Relaxed point defects in Te7O6F30 (R-3)

Each is one defect in a periodic cell, named by the atoms that it adds and removes. Nearby atoms may have rearranged, and its site needn't be the most stable one. Unless it was free, the lattice is the bulk crystal's, which may come from another functional.

Sn in place of one Te atom (F90O18SnTe20, charge -2), relaxed in r2SCAN+rVV10:
129
Lattice="0 4.9117 -9.0305 0 9.8234 9.0305 12.7609 7.3675 0" pbc="T T T"
O 1.496 5.686 -7.878
F 5.852 8.053 -7.877
F 9.974 10.566 -7.775
F 4.223 9.159 -5.835
F 2.845 6.452 -5.732
F 7.087 8.791 -5.727
F 1.626 9.098 -5.717
F 10.111 9.085 -5.734
F 5.754 11.524 -5.708
F 8.316 11.586 -5.712
F 10.002 13.97 -5.725
F 1.556 4.168 -5.644
F 11.337 11.308 -5.645
F 12.623 13.994 -5.625
F 0.091 3.235 -3.288
F 4.332 5.695 -3.324
F 8.665 8.049 -3.316
F 0.186 8.094 -3.298
F 2.768 8.143 -3.324
F 5.672 8.271 -3.333
F 6.902 10.536 -3.313
F 1.461 10.851 -3.326
F 9.927 10.861 -3.308
F 8.594 13.058 -3.315
F 9.904 15.658 -3.314
F 6.915 5.755 -3.233
F 1.528 5.867 -3.225
F 4.323 10.473 -3.239
F 11.186 13.149 -3.191
F 5.794 13.209 -3.202
Te 1.361 2.411 -2.225
Te 5.606 4.965 -2.218
Te 9.993 7.339 -2.228
Te 1.496 7.396 -2.221
Te 5.659 9.739 -2.22
Te 9.874 12.323 -2.21
Te 1.413 12.354 -2.236
Te 5.738 14.757 -2.208
Te 9.909 17.129 -2.208
F 9.869 8.922 -1.264
F 0.1 11.455 -1.278
O 0.073 1.675 -1.157
F 1.436 3.957 -1.194
F 4.315 4.129 -1.211
F 0.204 6.642 -1.151
F 8.611 6.624 -1.21
F 1.433 8.932 -1.211
F 7.032 9.037 -1.218
F 5.649 11.242 -1.161
F 2.724 11.515 -1.221
F 8.549 11.505 -1.221
O 1.419 13.832 -1.167
F 5.681 16.315 -1.229
F 11.286 16.402 -1.223
O 5.572 6.498 -1.09
O 2.845 6.663 -1.093
O 4.355 8.94 -1.092
F 11.164 11.597 -1.131
O 9.82 13.863 -1.083
F 4.458 13.995 -1.143
O 7.092 14.035 -1.081
O 8.603 16.316 -1.08
F 9.886 18.618 -1.142
Te 4.253 7.364 -0.003
Te 8.511 14.738 0
F 2.875 3.483 1.137
O 4.159 5.786 1.077
O 5.67 8.066 1.079
F 8.305 8.106 1.141
O 2.944 8.239 1.079
F 1.6 10.506 1.127
O 8.409 13.162 1.09
O 9.918 15.439 1.09
F 12.56 15.461 1.148
O 7.192 15.604 1.088
O 12.689 20.424 1.15
F 1.477 5.7 1.22
F 7.081 5.787 1.227
O 11.346 8.269 1.161
F 4.215 10.596 1.217
F 10.043 10.59 1.215
F 7.115 10.859 1.158
F 5.733 13.064 1.217
F 11.331 13.17 1.208
F 4.157 15.478 1.211
F 8.449 17.972 1.209
F 11.323 18.143 1.191
F 12.666 10.645 1.277
F 2.901 13.18 1.261
Te 2.853 4.972 2.204
Te 7.025 7.345 2.206
Te 11.351 9.746 2.232
Te 2.89 9.78 2.206
Te 7.106 12.363 2.217
Te 11.268 14.707 2.218
Te 2.772 14.762 2.225
Te 7.158 17.137 2.216
Te 11.402 19.691 2.22
F 6.969 8.892 3.2
F 1.577 8.956 3.187
F 8.443 11.629 3.236
F 11.236 16.235 3.223
F 5.851 16.346 3.232
F 2.859 6.443 3.31
F 4.169 9.044 3.312
F 2.838 11.242 3.303
F 11.305 11.247 3.325
F 5.863 11.565 3.31
F 7.093 13.83 3.331
F 9.997 13.959 3.321
F 12.579 14.008 3.294
F 4.096 14.055 3.317
F 8.433 16.408 3.321
F 12.672 18.865 3.281
F 0.137 8.101 5.621
F 1.431 10.795 5.639
F 11.206 17.932 5.637
F 2.758 8.131 5.717
F 4.447 10.516 5.709
F 7.009 10.578 5.705
F 2.652 13.021 5.733
F 11.136 13.004 5.713
F 5.678 13.311 5.724
F 9.914 15.65 5.728
F 8.539 12.942 5.831
F 2.789 11.536 7.772
F 6.911 14.048 7.876
O 11.271 16.413 7.87
Sn 0.002 9.822 9.027

Sn in place of one Te atom (F90O18SnTe20, atomic moments summing to 1.7 μB), relaxed in r2SCAN+rVV10:
129
Lattice="0 4.9117 -9.0305 0 9.8234 9.0305 12.7609 7.3675 0" pbc="T T T"
Sn 0.003 4.913 -9.02
O 1.478 5.66 -7.851
F 5.843 8.053 -7.885
F 9.995 10.576 -7.772
F 4.216 9.154 -5.831
F 1.546 4.179 -5.662
F 2.839 6.442 -5.727
F 7.078 8.789 -5.728
F 1.622 9.094 -5.725
F 10.066 9.063 -5.693
F 11.353 11.309 -5.651
F 5.749 11.522 -5.697
F 8.322 11.587 -5.717
F 10.026 13.969 -5.717
F 12.631 13.983 -5.64
F 1.446 10.798 -3.353
F 0.102 3.22 -3.306
F 4.346 5.691 -3.325
F 0.186 8.077 -3.3
F 2.761 8.131 -3.329
F 8.626 8.077 -3.333
F 5.662 8.277 -3.334
F 6.895 10.538 -3.312
F 9.937 10.856 -3.3
F 8.595 13.052 -3.325
F 9.915 15.651 -3.324
F 6.935 5.763 -3.216
F 1.527 5.853 -3.216
F 4.304 10.481 -3.223
F 11.191 13.13 -3.195
F 5.783 13.208 -3.206
Te 1.416 2.444 -2.281
Te 9.94 7.358 -2.275
Te 1.409 12.293 -2.291
Te 5.62 4.966 -2.212
Te 1.498 7.391 -2.213
Te 5.653 9.741 -2.219
Te 9.866 12.329 -2.206
Te 5.749 14.756 -2.217
Te 9.905 17.117 -2.212
F 9.903 8.898 -1.255
F 0.097 11.486 -1.273
O 0.093 1.638 -1.193
F 1.401 3.922 -1.18
F 4.313 4.128 -1.219
F 8.671 6.602 -1.174
F 1.43 8.941 -1.219
F 7.032 9.031 -1.226
F 5.642 11.241 -1.155
F 8.557 11.49 -1.219
F 2.701 11.572 -1.194
O 1.37 13.839 -1.2
F 4.451 14.005 -1.152
F 5.675 16.311 -1.232
F 11.29 16.408 -1.224
O 5.579 6.499 -1.086
F 0.206 6.634 -1.147
O 2.845 6.656 -1.089
O 4.348 8.942 -1.09
F 11.164 11.582 -1.139
O 9.825 13.863 -1.082
O 7.094 14.029 -1.085
O 8.601 16.314 -1.083
F 9.9 18.617 -1.148
Te 4.257 7.365 -0.003
Te 8.507 14.736 0
F 2.865 3.483 1.142
O 4.163 5.787 1.079
O 5.667 8.074 1.084
F 8.309 8.1 1.15
O 2.936 8.236 1.079
F 1.597 10.517 1.132
O 8.413 13.16 1.087
O 9.919 15.444 1.085
F 12.559 15.467 1.144
O 7.186 15.605 1.084
F 1.475 5.692 1.219
F 7.087 5.793 1.23
O 11.386 8.273 1.191
F 10.062 10.543 1.194
F 4.205 10.61 1.214
F 7.119 10.861 1.154
F 5.729 13.07 1.224
F 2.87 13.204 1.249
F 11.335 13.16 1.214
F 4.109 15.497 1.179
F 8.451 17.976 1.216
F 11.353 18.175 1.179
O 12.667 20.452 1.182
F 12.668 10.616 1.269
Te 2.859 4.981 2.207
Te 7.013 7.347 2.215
Te 2.895 9.772 2.202
Te 7.109 12.361 2.217
Te 11.266 14.708 2.209
Te 7.147 17.138 2.21
Te 11.352 9.81 2.286
Te 2.829 14.744 2.27
Te 11.348 19.657 2.274
F 6.977 8.895 3.205
F 1.569 8.972 3.191
F 8.458 11.622 3.222
F 11.237 16.246 3.214
F 5.833 16.34 3.217
F 2.849 6.448 3.32
F 4.164 9.05 3.322
F 2.823 11.246 3.294
F 5.866 11.564 3.311
F 7.099 13.826 3.332
F 4.136 14.022 3.336
F 10.004 13.968 3.325
F 12.578 14.024 3.297
F 8.422 16.413 3.323
F 12.662 18.877 3.298
F 11.321 11.304 3.352
F 0.13 8.118 5.634
F 1.417 10.793 5.644
F 2.733 8.137 5.711
F 4.44 10.516 5.714
F 7.013 10.58 5.695
F 2.698 13.043 5.692
F 11.141 13.005 5.72
F 5.689 13.315 5.726
F 9.927 15.659 5.725
F 11.218 17.92 5.652
F 8.548 12.945 5.826
F 2.768 11.527 7.767
O 11.303 16.443 7.841
F 6.923 14.05 7.885

Sn in place of one Te atom (F90O18SnTe20, charge -1, atomic moments summing to 0.8 μB), loosely relaxed in r2SCAN+rVV10:
129
Lattice="0 4.9117 -9.0305 0 9.8234 9.0305 12.7609 7.3675 0" pbc="T T T"
O 1.486 5.666 -7.866
F 5.847 8.052 -7.88
F 9.988 10.573 -7.775
F 4.219 9.156 -5.834
F 1.551 4.173 -5.654
F 2.84 6.445 -5.734
F 7.086 8.791 -5.728
F 1.624 9.095 -5.722
F 10.088 9.075 -5.712
F 5.751 11.521 -5.703
F 8.32 11.586 -5.715
F 10.015 13.962 -5.73
F 11.351 11.308 -5.65
F 12.627 13.985 -5.634
F 0.097 3.23 -3.294
F 4.334 5.691 -3.324
F 0.187 8.09 -3.299
F 2.764 8.141 -3.326
F 8.647 8.067 -3.327
F 5.672 8.272 -3.331
F 6.902 10.535 -3.311
F 1.449 10.833 -3.337
F 9.933 10.861 -3.304
F 8.596 13.058 -3.322
F 9.911 15.656 -3.318
F 6.92 5.758 -3.229
F 1.527 5.865 -3.224
F 4.316 10.475 -3.233
F 11.189 13.14 -3.194
F 5.789 13.209 -3.204
Te 1.391 2.431 -2.252
Te 1.41 12.33 -2.256
Te 5.611 4.964 -2.215
Te 1.497 7.397 -2.217
Te 9.962 7.351 -2.249
Te 5.657 9.74 -2.218
Te 9.869 12.329 -2.208
Te 5.745 14.756 -2.213
Te 9.907 17.124 -2.208
F 9.884 8.914 -1.26
F 0.095 11.474 -1.271
O 0.079 1.665 -1.173
F 1.422 3.942 -1.188
F 4.314 4.127 -1.214
F 0.204 6.638 -1.152
F 8.632 6.618 -1.195
F 1.431 8.938 -1.213
F 7.033 9.036 -1.218
F 5.644 11.243 -1.159
F 2.711 11.535 -1.21
F 8.553 11.5 -1.221
O 1.391 13.829 -1.175
F 5.677 16.313 -1.231
F 11.288 16.408 -1.222
O 5.575 6.497 -1.089
O 2.844 6.659 -1.092
O 4.351 8.941 -1.091
F 11.164 11.591 -1.137
O 9.824 13.866 -1.082
F 4.454 14.001 -1.148
O 7.094 14.032 -1.082
O 8.602 16.316 -1.08
F 9.893 18.619 -1.143
Te 4.254 7.365 -0.004
Te 8.509 14.737 0.001
F 2.87 3.482 1.139
O 4.16 5.786 1.077
O 5.669 8.069 1.081
F 8.308 8.101 1.146
O 2.939 8.236 1.079
F 1.599 10.512 1.132
O 8.413 13.16 1.089
O 9.919 15.443 1.089
F 12.559 15.464 1.148
O 7.189 15.604 1.087
F 1.475 5.694 1.218
F 7.085 5.789 1.228
O 11.373 8.272 1.168
F 4.211 10.602 1.217
F 10.055 10.569 1.204
F 7.12 10.858 1.157
F 5.732 13.065 1.217
F 11.334 13.164 1.209
F 4.135 15.484 1.195
F 8.451 17.975 1.211
F 11.339 18.16 1.185
O 12.686 20.435 1.166
F 12.671 10.626 1.269
F 2.885 13.188 1.257
Te 2.856 4.977 2.205
Te 7.018 7.346 2.211
Te 2.894 9.773 2.204
Te 7.108 12.361 2.217
Te 11.267 14.705 2.213
Te 2.802 14.75 2.246
Te 7.154 17.137 2.213
Te 11.373 19.672 2.248
Te 11.353 9.77 2.251
F 6.973 8.893 3.203
F 1.573 8.964 3.19
F 8.45 11.626 3.23
F 11.237 16.238 3.221
F 5.846 16.344 3.228
F 2.852 6.445 3.315
F 4.167 9.044 3.319
F 2.831 11.242 3.3
F 11.316 11.266 3.333
F 5.863 11.566 3.309
F 7.094 13.829 3.329
F 4.115 14.036 3.327
F 10 13.961 3.323
F 12.577 14.012 3.296
F 8.431 16.412 3.321
F 12.667 18.871 3.289
F 0.134 8.113 5.63
F 1.418 10.795 5.645
F 11.211 17.927 5.648
F 2.746 8.14 5.721
F 4.443 10.516 5.712
F 7.012 10.58 5.701
F 2.676 13.031 5.71
F 11.138 13.007 5.719
F 5.679 13.311 5.725
F 9.92 15.656 5.73
F 8.543 12.945 5.83
F 2.775 11.53 7.772
F 6.917 14.049 7.878
O 11.28 16.434 7.859
Sn 0.002 9.823 9.027
